Relaxed crystal structures

ScMg3B8 (P6/mmm), relaxed in r2SCAN:
{"group": "P6/mmm", "cell": {"a": 3.092, "c": 14.058}, "sites": [["Sc", "1a", 0, 0, 0], ["Mg", "1b", 0, 0, 0.5], ["Mg", "2e", 0, 0, 0.2495], ["B", "4h", "1/3", "2/3", 0.1239], ["B", "4h", "1/3", "2/3", 0.3751]]}

ScTiBe10 (P6/mmm), relaxed in r2SCAN:
{"group": "P6/mmm", "cell": {"a": 4.446, "c": 6.928}, "sites": [["Sc", "1a", 0, 0, 0], ["Ti", "1b", 0, 0, 0.5], ["Be", "2c", "1/3", "2/3", 0], ["Be", "2d", "1/3", "2/3", 0.5], ["Be", "6i", 0.5, 0, 0.2546]]}

ScMgBe2B8 (Amm2), relaxed in r2SCAN:
{"group": "Amm2", "cell": {"a": 3.159, "b": 7.072, "c": 9.05}, "sites": [["Sc", "2a", 0, 0, 0.3017], ["Mg", "2a", 0, 0, 0.6974], ["Be", "4d", 0, 0.1737, 0.001], ["B", "4e", 0.5, 0.376, -0.0001], ["B", "4e", 0.5, 0.2236, 0.158], ["B", "4e", 0.5, 0.2235, 0.8426], ["B", "2b", 0.5, 0, 0.0921], ["B", "2b", 0.5, 0, 0.9081]]}

LiScMg2B8 (P6/mmm), relaxed in r2SCAN:
{"group": "P6/mmm", "cell": {"a": 3.075, "c": 13.961}, "sites": [["Sc", "1a", 0, 0, 0], ["Li", "1b", 0, 0, 0.5], ["Mg", "2e", 0, 0, 0.2524], ["B", "4h", "1/3", "2/3", 0.1248], ["B", "4h", "1/3", "2/3", 0.377]]}

ScMg3B8 (P6/mmm), relaxed in r2SCAN:
{"group": "P6/mmm", "cell": {"a": 6.163, "c": 3.52}, "sites": [["Sc", "1a", 0, 0, 0], ["Mg", "3f", 0.5, 0, 0], ["B", "2d", "1/3", "2/3", 0.5], ["B", "6m", 0.1687, 0.3374, 0.5]]}

ScMg3B8 (Fmmm), relaxed in r2SCAN:
{"group": "Fmmm", "cell": {"a": 6.155, "b": 10.669, "c": 7.08}, "sites": [["Sc", "4a", 0, 0, 0], ["Mg", "4b", 0, 0, 0.5], ["Mg", "8e", 0.25, 0.25, 0], ["B", "16m", 0, 0.168, 0.2462], ["B", "16k", 0.25, 0.0839, 0.25]]}
